Relaxed structures from a DFT study of these cases:
- the reaction Sn(CH3COO)3* + CH3COOH(g) → Sn(CH3COO)4* + H* (on O) at a top Sn atom (originally bonded to 5 O) on bare rutile SnO2(110)
- the reaction Sn(CH3COO)4* + 4 H* (on O) → Sn vacancy holding 4 H + Sn(CH3COO)4(g) at a top Sn atom (originally bonded to 5 O) on bare rutile SnO2(110)
- the reaction Sn* + 4 CH3COOH(g) → Sn vacancy holding 4 H + Sn(CH3COO)4(g) at a top Sn atom (originally bonded to 5 O) on bare rutile SnO2(110)
- the etch reaction SnO2(s) + 4 CH3COOH(g) → Sn(CH3COO)4(g) + 2 H2O(g) of bulk SnO2 (P42/mnm)
- a top Sn atom (originally bonded to 5 O) carrying 3 CH3COO (the surface has 3 H on its O atoms) on bare rutile SnO2(110)
- a top Sn atom (originally bonded to 5 O) carrying 4 CH3COO (the surface has 4 H on its O atoms) on bare rutile SnO2(110)

They can include metastable forms and reference structures, such as a clean host or a free molecule. Learned potentials proposed many of the starting structures, and made any amorphous part.

A slab (C8H16O104Sn48), relaxed in r2SCAN+rVV10 with the first 72 atoms held:
176
Lattice="11.7086 0 0 4.0184 10.9974 0 0 0 32.5" pbc="T T F"
O 7.163 0.916 6
O 9.784 2.749 6
O 12.405 4.582 6
O 3.318 6.415 6
O 5.939 8.248 6
O 8.56 10.081 6
Sn 5.852 0 7.164
Sn 8.473 1.833 7.164
Sn 11.095 3.666 7.164
Sn 13.716 5.498 7.164
Sn 4.628 7.331 7.164
Sn 7.25 9.164 7.164
O 9.682 0.104 7.285
O 4.644 1.728 7.286
O 12.303 1.937 7.285
O 7.265 3.561 7.286
O 3.216 3.77 7.285
O 9.886 5.394 7.286
O 5.837 5.603 7.285
O 12.507 7.226 7.286
O 8.458 7.436 7.285
O 3.42 9.059 7.286
O 11.079 9.269 7.285
O 6.041 10.892 7.286
Sn 11.706 0 7.57
Sn 2.619 1.833 7.57
Sn 5.24 3.666 7.57
Sn 7.861 5.498 7.57
Sn 10.482 7.331 7.57
Sn 13.104 9.164 7.57
O 7.163 0.916 8.616
O 9.784 2.749 8.616
O 12.405 4.582 8.616
O 3.318 6.415 8.616
O 5.939 8.248 8.616
O 8.56 10.08 8.616
O 11.706 0 9.556
O 2.619 1.833 9.556
O 5.24 3.666 9.556
O 7.861 5.499 9.556
O 10.482 7.332 9.556
O 13.103 9.165 9.556
Sn 7.163 0.916 10.634
Sn 9.784 2.749 10.634
Sn 12.405 4.582 10.634
Sn 3.317 6.415 10.634
Sn 5.939 8.248 10.634
Sn 8.56 10.081 10.634
O 9.226 0.756 10.745
O 5.099 1.077 10.744
O 11.847 2.589 10.745
O 7.72 2.91 10.744
O 2.76 4.421 10.745
O 10.341 4.743 10.744
O 5.381 6.254 10.745
O 12.962 6.576 10.744
O 8.002 8.087 10.745
O 3.875 8.409 10.744
O 10.623 9.92 10.745
O 6.496 10.242 10.744
Sn 1.308 0.916 10.898
Sn 3.929 2.749 10.898
Sn 6.551 4.582 10.898
Sn 9.172 6.415 10.898
Sn 11.793 8.248 10.898
Sn 14.414 10.081 10.898
O 11.706 0 12.166
O 2.619 1.833 12.166
O 5.24 3.666 12.166
O 7.861 5.498 12.166
O 10.482 7.331 12.166
O 13.104 9.164 12.166
O 7.174 0.947 12.725
O 9.775 2.78 12.743
O 3.281 6.437 12.749
O 5.9 8.25 12.729
O 8.549 10.098 12.712
O 12.395 4.604 12.764
Sn 5.853 0.017 13.965
Sn 8.492 1.856 14.045
Sn 7.23 9.169 13.972
O 9.644 0.161 14.099
O 12.28 2.005 14.114
Sn 11.076 3.674 14.07
Sn 13.708 5.517 14.077
O 5.782 5.656 14.085
Sn 4.598 7.323 14.052
O 8.41 7.509 14.082
O 11.04 9.337 14.118
O 6.074 10.843 14.14
Sn 11.7 0.028 14.216
O 4.681 1.687 14.164
Sn 2.612 1.837 14.238
O 7.291 3.516 14.181
Sn 5.224 3.685 14.231
O 3.165 3.816 14.158
O 9.906 5.369 14.17
Sn 7.841 5.516 14.209
O 12.522 7.205 14.224
Sn 10.458 7.356 14.222
O 3.447 9.02 14.195
Sn 13.1 9.189 14.229
O 7.162 0.874 15.322
O 5.964 8.25 15.334
O 8.571 10.077 15.312
O 9.843 2.657 15.4
O 12.42 4.542 15.384
O 3.353 6.35 15.406
O 11.703 0.104 16.225
H 12.032 4.953 16.191
O 7.703 5.656 16.191
O 2.642 1.762 16.271
O 5.191 3.716 16.267
O 10.332 7.523 16.252
O 13.056 9.352 16.271
O 10.296 4.783 17.153
Sn 7.195 0.962 17.298
O 12.971 6.67 17.334
Sn 5.915 8.23 17.323
Sn 8.579 10.058 17.289
O 7.724 2.9 17.379
O 3.889 8.406 17.427
Sn 9.879 2.882 17.491
Sn 3.201 6.384 17.492
Sn 11.815 8.223 17.498
O 5.131 1.018 17.591
Sn 3.908 2.767 17.58
Sn 6.573 4.624 17.614
O 5.32 6.306 17.602
Sn 9.152 6.338 17.554
Sn 14.471 10.142 17.592
O 6.551 10.199 17.603
O 9.188 0.819 17.668
Sn 1.274 0.918 17.682
O 7.982 8.136 17.663
O 10.619 9.967 17.702
O 11.902 2.664 17.897
O 2.711 4.408 17.872
O 5.34 3.559 18.815
O 7.873 5.504 18.829
O 2.566 1.945 18.891
O 10.537 7.283 18.878
O 13.125 9.134 18.907
O 4.067 10.88 18.864
Sn 1.359 3.688 19.41
H 10.991 6.568 19.368
O 9.465 2.95 19.544
O 3.378 6.694 19.589
H 12.751 9.707 19.586
H 5.301 3.425 19.892
O 10.966 4.578 19.863
O 13.138 5.695 20.043
C 9.94 3.934 20.208
C 2.474 6.333 20.391
O 3.1 3.818 20.714
O 12.299 2.392 20.788
H 8.413 5.028 21.106
O 5.108 3.003 21.154
C 3.874 3.054 21.384
C 9.193 4.337 21.438
C 2.582 6.747 21.82
H 8.7 3.474 21.882
H 2.703 1.429 22.027
C 12.015 2.752 22.022
H 13.646 7.619 21.965
H 9.857 4.827 22.144
H 3.603 7.02 22.07
H 10.65 1.105 22.19
H 2.2 5.944 22.448
C 3.326 2.201 22.485
O 12.236 3.851 22.497
C 11.384 1.626 22.804
H 4.134 1.735 23.042
H 0.45 0.901 23.063
H 2.688 2.792 23.14
H 10.934 2.009 23.717

A slab (C8H16O104Sn48), relaxed in r2SCAN+rVV10 with the first 72 atoms held:
176
Lattice="11.7086 0 0 4.0184 10.9974 0 0 0 32.5" pbc="T T F"
O 7.163 0.916 6
O 9.784 2.749 6
O 12.405 4.582 6
O 3.318 6.415 6
O 5.939 8.248 6
O 8.56 10.081 6
Sn 5.852 0 7.164
Sn 8.473 1.833 7.164
Sn 11.095 3.666 7.164
Sn 13.716 5.498 7.164
Sn 4.628 7.331 7.164
Sn 7.25 9.164 7.164
O 9.682 0.104 7.285
O 4.644 1.728 7.286
O 12.303 1.937 7.285
O 7.265 3.561 7.286
O 3.216 3.77 7.285
O 9.886 5.394 7.286
O 5.837 5.603 7.285
O 12.507 7.226 7.286
O 8.458 7.436 7.285
O 3.42 9.059 7.286
O 11.079 9.269 7.285
O 6.041 10.892 7.286
Sn 11.706 0 7.57
Sn 2.619 1.833 7.57
Sn 5.24 3.666 7.57
Sn 7.861 5.498 7.57
Sn 10.482 7.331 7.57
Sn 13.104 9.164 7.57
O 7.163 0.916 8.616
O 9.784 2.749 8.616
O 12.405 4.582 8.616
O 3.318 6.415 8.616
O 5.939 8.248 8.616
O 8.56 10.08 8.616
O 11.706 0 9.556
O 2.619 1.833 9.556
O 5.24 3.666 9.556
O 7.861 5.499 9.556
O 10.482 7.332 9.556
O 13.103 9.165 9.556
Sn 7.163 0.916 10.634
Sn 9.784 2.749 10.634
Sn 12.405 4.582 10.634
Sn 3.317 6.415 10.634
Sn 5.939 8.248 10.634
Sn 8.56 10.081 10.634
O 9.226 0.756 10.745
O 5.099 1.077 10.744
O 11.847 2.589 10.745
O 7.72 2.91 10.744
O 2.76 4.421 10.745
O 10.341 4.743 10.744
O 5.381 6.254 10.745
O 12.962 6.576 10.744
O 8.002 8.087 10.745
O 3.875 8.409 10.744
O 10.623 9.92 10.745
O 6.496 10.242 10.744
Sn 1.308 0.916 10.898
Sn 3.929 2.749 10.898
Sn 6.551 4.582 10.898
Sn 9.172 6.415 10.898
Sn 11.793 8.248 10.898
Sn 14.414 10.081 10.898
O 11.706 0 12.166
O 2.619 1.833 12.166
O 5.24 3.666 12.166
O 7.861 5.498 12.166
O 10.482 7.331 12.166
O 13.104 9.164 12.166
O 7.14 0.916 12.741
O 9.783 2.756 12.72
O 3.311 6.39 12.734
O 5.939 8.232 12.723
O 8.568 10.097 12.737
O 12.429 4.595 12.755
Sn 8.467 1.827 14.007
Sn 11.107 3.659 14
Sn 4.607 7.317 14.018
Sn 7.252 9.165 13.994
Sn 5.851 -0.001 14.063
O 9.64 0.162 14.107
O 7.313 3.513 14.11
Sn 2.027 5.512 14.085
O 5.812 5.654 14.135
O 8.431 7.489 14.14
O 3.449 9.004 14.11
O 6.066 10.831 14.128
O 4.674 1.68 14.181
Sn 2.611 1.81 14.216
O 12.265 1.979 14.151
Sn 5.255 3.671 14.205
O 3.187 3.802 14.198
O 9.949 5.351 14.161
Sn 7.877 5.498 14.195
O 12.529 7.177 14.186
Sn 13.108 9.169 14.245
O 11.041 9.318 14.168
Sn 15.711 10.983 14.237
Sn 10.484 7.34 14.26
O 9.78 2.768 15.317
O 5.93 8.25 15.304
O 7.184 0.916 15.382
O 12.393 4.581 15.389
O 3.309 6.456 15.388
O 8.541 10.065 15.37
O 2.557 1.749 16.248
O 5.377 3.649 16.216
H 12.823 4.141 16.154
O 7.908 5.524 16.197
O 10.436 7.39 16.329
O 13.111 9.25 16.257
O 15.656 10.947 16.252
Sn 9.858 2.712 17.306
O 2.812 4.396 17.349
Sn 5.854 8.236 17.277
Sn 7.163 0.925 17.419
O 5.091 1.096 17.402
Sn 3.906 2.795 17.39
Sn 8.496 10.123 17.405
O 7.808 2.919 17.537
Sn 3.175 6.326 17.496
O 5.347 6.273 17.48
O 6.437 10.2 17.503
O 9.185 0.81 17.642
Sn 1.182 0.921 17.615
O 11.778 2.586 17.605
Sn 6.617 4.651 17.554
H 11.228 4.845 17.642
Sn 9.105 6.464 17.612
O 7.909 8.147 17.565
Sn 11.877 8.281 17.622
O 10.539 9.97 17.627
O 10.264 4.719 17.72
O 12.945 6.613 17.695
O 3.873 8.321 17.655
Sn 14.408 10.067 17.771
O 2.753 1.79 18.833
O 5.305 3.608 18.825
O 7.812 5.584 18.85
O 12.992 9.294 18.929
O 4.08 10.929 18.925
O 10.418 7.402 18.965
H 5.844 2.886 19.223
H 10.873 6.761 19.526
O 6.684 1.437 19.567
O 8.291 10.324 19.576
O 3.633 6.084 19.674
H 7.203 7.974 19.951
H 5.635 8.875 20.116
O 3.047 4.087 20.44
C 3.827 5.112 20.431
C 7.327 10.096 20.356
C 6.665 8.76 20.479
C 6.125 1.024 20.611
H 11.149 10.151 20.613
Sn 3.14 2.044 20.739
H 5.871 5.463 20.872
O 2.839 0.005 21.125
O 5.151 1.68 21.147
C 10.699 10.841 21.328
C 4.958 5.206 21.412
H 6.574 8.503 21.535
O 1.159 2.267 21.564
H 9.942 10.363 21.945
H 7.484 0.204 21.978
H 5.096 4.285 21.973
H 4.739 6.023 22.104
C 1.647 2.404 22.724
O 2.918 2.358 22.852
H 11.634 3.223 23.647
C 12.475 2.585 23.908
H 12.075 1.607 24.181
H 1.323 2.988 24.749

A slab (C8H16O104Sn48), relaxed in r2SCAN+rVV10 with the first 72 atoms held:
176
Lattice="11.7086 0 0 4.0184 10.9974 0 0 0 32.5" pbc="T T F"
O 7.163 0.916 6
O 9.784 2.749 6
O 12.405 4.582 6
O 3.318 6.415 6
O 5.939 8.248 6
O 8.56 10.081 6
Sn 5.852 0 7.164
Sn 8.473 1.833 7.164
Sn 11.095 3.666 7.164
Sn 13.716 5.498 7.164
Sn 4.628 7.331 7.164
Sn 7.25 9.164 7.164
O 9.682 0.104 7.285
O 4.644 1.728 7.286
O 12.303 1.937 7.285
O 7.265 3.561 7.286
O 3.216 3.77 7.285
O 9.886 5.394 7.286
O 5.837 5.603 7.285
O 12.507 7.226 7.286
O 8.458 7.436 7.285
O 3.42 9.059 7.286
O 11.079 9.269 7.285
O 6.041 10.892 7.286
Sn 11.706 0 7.57
Sn 2.619 1.833 7.57
Sn 5.24 3.666 7.57
Sn 7.861 5.498 7.57
Sn 10.482 7.331 7.57
Sn 13.104 9.164 7.57
O 7.163 0.916 8.616
O 9.784 2.749 8.616
O 12.405 4.582 8.616
O 3.318 6.415 8.616
O 5.939 8.248 8.616
O 8.56 10.08 8.616
O 11.706 0 9.556
O 2.619 1.833 9.556
O 5.24 3.666 9.556
O 7.861 5.499 9.556
O 10.482 7.332 9.556
O 13.103 9.165 9.556
Sn 7.163 0.916 10.634
Sn 9.784 2.749 10.634
Sn 12.405 4.582 10.634
Sn 3.317 6.415 10.634
Sn 5.939 8.248 10.634
Sn 8.56 10.081 10.634
O 9.226 0.756 10.745
O 5.099 1.077 10.744
O 11.847 2.589 10.745
O 7.72 2.91 10.744
O 2.76 4.421 10.745
O 10.341 4.743 10.744
O 5.381 6.254 10.745
O 12.962 6.576 10.744
O 8.002 8.087 10.745
O 3.875 8.409 10.744
O 10.623 9.92 10.745
O 6.496 10.242 10.744
Sn 1.308 0.916 10.898
Sn 3.929 2.749 10.898
Sn 6.551 4.582 10.898
Sn 9.172 6.415 10.898
Sn 11.793 8.248 10.898
Sn 14.414 10.081 10.898
O 11.706 0 12.166
O 2.619 1.833 12.166
O 5.24 3.666 12.166
O 7.861 5.498 12.166
O 10.482 7.331 12.166
O 13.104 9.164 12.166
O 7.14 0.915 12.741
O 9.783 2.756 12.721
O 3.311 6.39 12.734
O 5.939 8.232 12.723
O 8.568 10.097 12.737
O 12.429 4.595 12.756
Sn 8.468 1.827 14.006
Sn 11.107 3.659 14
Sn 4.607 7.316 14.017
Sn 7.253 9.165 13.994
O 9.64 0.162 14.108
O 7.314 3.513 14.111
Sn 2.027 5.512 14.086
O 5.812 5.654 14.136
O 8.431 7.489 14.141
O 3.449 9.004 14.111
O 6.066 10.831 14.129
Sn 9.87 10.996 14.063
O 4.674 1.679 14.181
Sn 2.611 1.81 14.216
O 12.265 1.979 14.152
Sn 5.255 3.671 14.205
O 3.187 3.802 14.199
O 9.95 5.351 14.162
Sn 7.877 5.498 14.194
O 12.529 7.177 14.187
Sn 13.108 9.169 14.244
O 11.041 9.318 14.17
Sn 15.711 10.983 14.237
Sn 10.484 7.339 14.26
O 9.78 2.768 15.317
O 5.93 8.25 15.304
O 7.184 0.916 15.383
O 12.393 4.581 15.389
O 3.309 6.457 15.388
O 8.541 10.065 15.37
O 2.558 1.749 16.248
O 5.378 3.648 16.216
H 12.822 4.14 16.154
O 7.908 5.524 16.197
O 10.437 7.39 16.329
O 13.112 9.25 16.257
O 15.657 10.946 16.252
Sn 9.858 2.712 17.306
Sn 5.854 8.235 17.276
Sn 7.163 0.925 17.418
O 5.091 1.096 17.404
Sn 3.906 2.795 17.39
O 2.812 4.396 17.351
Sn 8.496 10.123 17.405
O 7.808 2.919 17.538
Sn 3.176 6.326 17.496
O 5.347 6.273 17.481
O 6.437 10.199 17.503
O 9.185 0.81 17.643
Sn 1.183 0.921 17.614
O 11.779 2.585 17.603
Sn 6.617 4.651 17.553
H 11.228 4.845 17.642
Sn 9.106 6.463 17.612
O 7.91 8.147 17.565
Sn 11.878 8.281 17.622
O 10.539 9.97 17.629
O 10.264 4.718 17.722
O 12.945 6.613 17.696
O 3.874 8.321 17.657
Sn 14.408 10.067 17.77
O 2.755 1.789 18.832
O 5.305 3.609 18.825
O 7.812 5.584 18.85
O 12.993 9.293 18.929
O 4.082 10.928 18.925
O 10.417 7.403 18.965
H 5.844 2.887 19.222
H 10.872 6.763 19.527
O 6.681 1.439 19.568
O 8.289 10.322 19.579
O 3.634 6.084 19.676
H 7.191 7.974 19.953
H 5.626 8.892 20.068
O 3.05 4.086 20.442
C 3.829 5.113 20.433
C 7.32 10.097 20.352
C 6.645 8.767 20.463
C 6.123 1.025 20.612
H 11.11 10.136 20.597
Sn 3.14 2.044 20.739
H 5.876 5.453 20.871
O 2.836 0.006 21.125
O 5.149 1.68 21.149
C 10.698 10.839 21.323
C 4.961 5.207 21.413
H 6.518 8.516 21.516
O 1.152 2.272 21.551
H 7.516 0.191 21.936
H 5.095 4.288 21.98
H 9.955 10.379 21.968
H 4.748 6.03 22.099
C 1.633 2.403 22.714
O 2.904 2.358 22.849
H 11.508 3.004 23.602
C 12.46 2.574 23.899
H 12.276 1.584 24.321
H 1.244 3.179 24.655

A slab (C8H16O104Sn48), relaxed in r2SCAN+rVV10 with the first 72 atoms held:
176
Lattice="11.7086 0 0 4.0184 10.9974 0 0 0 32.5" pbc="T T F"
O 7.163 0.916 6
O 9.784 2.749 6
O 12.405 4.582 6
O 3.318 6.415 6
O 5.939 8.248 6
O 8.56 10.081 6
Sn 5.852 0 7.164
Sn 8.473 1.833 7.164
Sn 11.095 3.666 7.164
Sn 13.716 5.498 7.164
Sn 4.628 7.331 7.164
Sn 7.25 9.164 7.164
O 9.682 0.104 7.285
O 4.644 1.728 7.286
O 12.303 1.937 7.285
O 7.265 3.561 7.286
O 3.216 3.77 7.285
O 9.886 5.394 7.286
O 5.837 5.603 7.285
O 12.507 7.226 7.286
O 8.458 7.436 7.285
O 3.42 9.059 7.286
O 11.079 9.269 7.285
O 6.041 10.892 7.286
Sn 11.706 0 7.57
Sn 2.619 1.833 7.57
Sn 5.24 3.666 7.57
Sn 7.861 5.498 7.57
Sn 10.482 7.331 7.57
Sn 13.104 9.164 7.57
O 7.163 0.916 8.616
O 9.784 2.749 8.616
O 12.405 4.582 8.616
O 3.318 6.415 8.616
O 5.939 8.248 8.616
O 8.56 10.08 8.616
O 11.706 0 9.556
O 2.619 1.833 9.556
O 5.24 3.666 9.556
O 7.861 5.499 9.556
O 10.482 7.332 9.556
O 13.103 9.165 9.556
Sn 7.163 0.916 10.634
Sn 9.784 2.749 10.634
Sn 12.405 4.582 10.634
Sn 3.317 6.415 10.634
Sn 5.939 8.248 10.634
Sn 8.56 10.081 10.634
O 9.226 0.756 10.745
O 5.099 1.077 10.744
O 11.847 2.589 10.745
O 7.72 2.91 10.744
O 2.76 4.421 10.745
O 10.341 4.743 10.744
O 5.381 6.254 10.745
O 12.962 6.576 10.744
O 8.002 8.087 10.745
O 3.875 8.409 10.744
O 10.623 9.92 10.745
O 6.496 10.242 10.744
Sn 1.308 0.916 10.898
Sn 3.929 2.749 10.898
Sn 6.551 4.582 10.898
Sn 9.172 6.415 10.898
Sn 11.793 8.248 10.898
Sn 14.414 10.081 10.898
O 11.706 0 12.166
O 2.619 1.833 12.166
O 5.24 3.666 12.166
O 7.861 5.498 12.166
O 10.482 7.331 12.166
O 13.104 9.164 12.166
O 7.174 0.942 12.725
O 9.777 2.775 12.737
O 5.9 8.253 12.73
O 8.551 10.095 12.713
O 12.395 4.607 12.762
O 3.279 6.438 12.752
Sn 5.853 0.016 13.969
Sn 8.489 1.853 14.041
Sn 7.231 9.168 13.975
O 9.646 0.16 14.102
O 12.285 2.005 14.118
Sn 11.076 3.673 14.058
Sn 13.706 5.516 14.076
O 5.779 5.66 14.079
Sn 4.597 7.324 14.05
O 8.408 7.506 14.093
O 11.04 9.336 14.118
O 6.077 10.844 14.143
Sn 11.703 0.028 14.21
O 4.684 1.687 14.157
Sn 2.618 1.838 14.239
O 7.293 3.515 14.174
Sn 5.225 3.686 14.23
O 3.163 3.82 14.154
O 9.903 5.367 14.168
Sn 7.837 5.513 14.218
O 12.524 7.203 14.234
Sn 10.458 7.354 14.223
O 3.447 9.019 14.193
Sn 13.099 9.189 14.229
O 7.162 0.876 15.325
O 5.961 8.246 15.338
O 8.573 10.073 15.313
O 9.846 2.656 15.382
O 12.413 4.545 15.384
O 3.343 6.361 15.415
O 11.718 0.092 16.216
H 11.99 4.941 16.182
O 7.682 5.644 16.207
O 2.671 1.774 16.271
O 5.192 3.734 16.255
O 10.347 7.512 16.252
O 13.065 9.337 16.271
O 10.298 4.781 17.122
Sn 7.206 0.952 17.306
Sn 5.923 8.227 17.327
Sn 8.593 10.049 17.291
O 7.74 2.89 17.391
Sn 9.884 2.879 17.46
Sn 9.148 6.328 17.544
Sn 3.214 6.393 17.493
O 12.973 6.655 17.453
Sn 11.822 8.227 17.509
O 3.897 8.414 17.453
O 9.207 0.825 17.627
O 5.143 1 17.592
Sn 3.953 2.774 17.598
O 6.563 10.197 17.594
Sn 14.475 10.162 17.589
Sn 1.301 0.915 17.65
Sn 6.565 4.599 17.667
O 5.317 6.31 17.653
O 7.987 8.13 17.661
O 10.634 9.956 17.68
O 11.911 2.654 17.851
O 2.734 4.429 17.912
O 5.351 3.524 18.842
O 7.9 5.486 18.846
O 2.564 1.973 18.873
O 10.531 7.273 18.875
O 13.11 9.216 18.912
O 4.083 10.909 18.856
H 10.979 6.536 19.337
Sn 1.366 3.666 19.355
O 9.545 2.946 19.533
H 13.599 8.599 19.473
O 3.289 6.785 19.619
O 11.053 4.583 19.777
H 5.271 3.151 20.173
C 10.068 3.901 20.188
O 13.203 5.595 20.261
C 2.473 6.359 20.487
O 3.145 3.772 20.834
O 12.228 2.59 20.863
H 10.683 0.519 21.211
O 5.13 2.833 21.182
H 8.729 5.091 21.25
C 0.876 1.434 21.419
O 2 0.985 21.474
C 9.422 4.276 21.479
C 3.945 3.172 21.569
H 8.847 3.443 21.877
C 2.628 6.864 21.889
C 11.383 0.744 22.017
H 3.465 7.551 21.976
H 10.17 4.625 22.188
H 13.409 7.349 22.2
H 2.769 6.001 22.541
H 4.001 10.827 22.518
H 10.88 1.41 22.721
C 3.642 2.881 23.004
H 3.835 1.829 23.206
H 2.605 3.115 23.226
H 4.31 3.475 23.632

A slab (H4O96Sn47), relaxed in r2SCAN+rVV10 with the first 72 atoms held:
147
Lattice="11.7086 0 0 4.0184 10.9974 0 0 0 32.5" pbc="T T F"
O 7.163 0.916 6
O 9.784 2.749 6
O 12.405 4.582 6
O 3.318 6.415 6
O 5.939 8.248 6
O 8.56 10.081 6
Sn 5.852 0 7.164
Sn 8.473 1.833 7.164
Sn 11.095 3.666 7.164
Sn 13.716 5.498 7.164
Sn 4.628 7.331 7.164
Sn 7.25 9.164 7.164
O 9.682 0.104 7.285
O 4.644 1.728 7.286
O 12.303 1.937 7.285
O 7.265 3.561 7.286
O 3.216 3.77 7.285
O 9.886 5.394 7.286
O 5.837 5.603 7.285
O 12.507 7.226 7.286
O 8.458 7.436 7.285
O 3.42 9.059 7.286
O 11.079 9.269 7.285
O 6.041 10.892 7.286
Sn 11.706 0 7.57
Sn 2.619 1.833 7.57
Sn 5.24 3.666 7.57
Sn 7.861 5.498 7.57
Sn 10.482 7.331 7.57
Sn 13.104 9.164 7.57
O 7.163 0.916 8.616
O 9.784 2.749 8.616
O 12.405 4.582 8.616
O 3.318 6.415 8.616
O 5.939 8.248 8.616
O 8.56 10.08 8.616
O 11.706 0 9.556
O 2.619 1.833 9.556
O 5.24 3.666 9.556
O 7.861 5.499 9.556
O 10.482 7.332 9.556
O 13.103 9.165 9.556
Sn 7.163 0.916 10.634
Sn 9.784 2.749 10.634
Sn 12.405 4.582 10.634
Sn 3.317 6.415 10.634
Sn 5.939 8.248 10.634
Sn 8.56 10.081 10.634
O 9.226 0.756 10.745
O 5.099 1.077 10.744
O 11.847 2.589 10.745
O 7.72 2.91 10.744
O 2.76 4.421 10.745
O 10.341 4.743 10.744
O 5.381 6.254 10.745
O 12.962 6.576 10.744
O 8.002 8.087 10.745
O 3.875 8.409 10.744
O 10.623 9.92 10.745
O 6.496 10.242 10.744
Sn 1.308 0.916 10.898
Sn 3.929 2.749 10.898
Sn 6.551 4.582 10.898
Sn 9.172 6.415 10.898
Sn 11.793 8.248 10.898
Sn 14.414 10.081 10.898
O 11.706 0 12.166
O 2.619 1.833 12.166
O 5.24 3.666 12.166
O 7.861 5.498 12.166
O 10.482 7.331 12.166
O 13.104 9.164 12.166
O 7.157 0.921 12.718
O 9.793 2.766 12.721
O 12.409 4.583 12.747
O 3.302 6.417 12.718
O 5.929 8.254 12.72
O 8.553 10.087 12.718
Sn 5.85 0.004 13.988
Sn 8.476 1.837 13.987
Sn 11.089 3.679 14.023
Sn 2.012 5.509 14.027
Sn 4.619 7.329 14
Sn 7.24 9.163 13.985
O 9.646 0.169 14.092
O 7.305 3.504 14.117
O 5.794 5.657 14.1
O 8.415 7.493 14.134
O 3.458 9.01 14.128
O 11.036 9.327 14.137
Sn 11.697 0.006 14.23
O 4.674 1.673 14.159
O 12.277 2.006 14.177
Sn 5.242 3.672 14.238
O 3.169 3.811 14.17
O 9.921 5.356 14.183
Sn 7.847 5.498 14.233
O 12.53 7.183 14.183
Sn 13.107 9.178 14.233
O 6.076 10.845 14.161
Sn 2.619 1.833 14.262
Sn 10.47 7.348 14.252
O 7.167 0.902 15.331
O 9.793 2.721 15.323
O 3.343 6.398 15.324
O 5.947 8.241 15.332
O 8.56 10.069 15.315
O 12.419 4.579 15.38
O 5.293 3.659 16.241
H 12.148 5.122 16.152
O 7.784 5.504 16.238
O 13.097 9.298 16.233
O 15.706 10.977 16.242
O 2.644 1.773 16.329
O 10.425 7.392 16.301
Sn 7.173 0.901 17.323
Sn 9.757 2.826 17.317
Sn 3.213 6.321 17.341
Sn 5.92 8.182 17.323
Sn 8.578 10.036 17.293
O 12.984 6.593 17.457
Sn 1.293 0.826 17.608
O 9.214 0.85 17.629
O 5.115 0.995 17.581
Sn 3.972 2.829 17.634
O 7.719 2.847 17.561
O 10.319 4.671 17.565
O 5.314 6.275 17.621
Sn 9.154 6.306 17.605
O 7.983 8.102 17.606
Sn 11.896 8.237 17.595
O 3.899 8.329 17.574
O 10.597 9.937 17.612
O 6.55 10.148 17.595
O 11.778 2.519 17.699
H 12.218 3.387 17.66
O 2.814 4.436 17.711
Sn 14.423 10.073 17.74
Sn 6.535 4.578 17.756
O 2.674 1.723 18.917
O 5.325 3.519 18.91
O 7.845 5.541 18.887
O 10.47 7.348 18.901
O 13.053 9.217 18.882
O 4.09 10.941 18.88
H 10.876 6.774 19.561
H 2.326 2.196 19.68
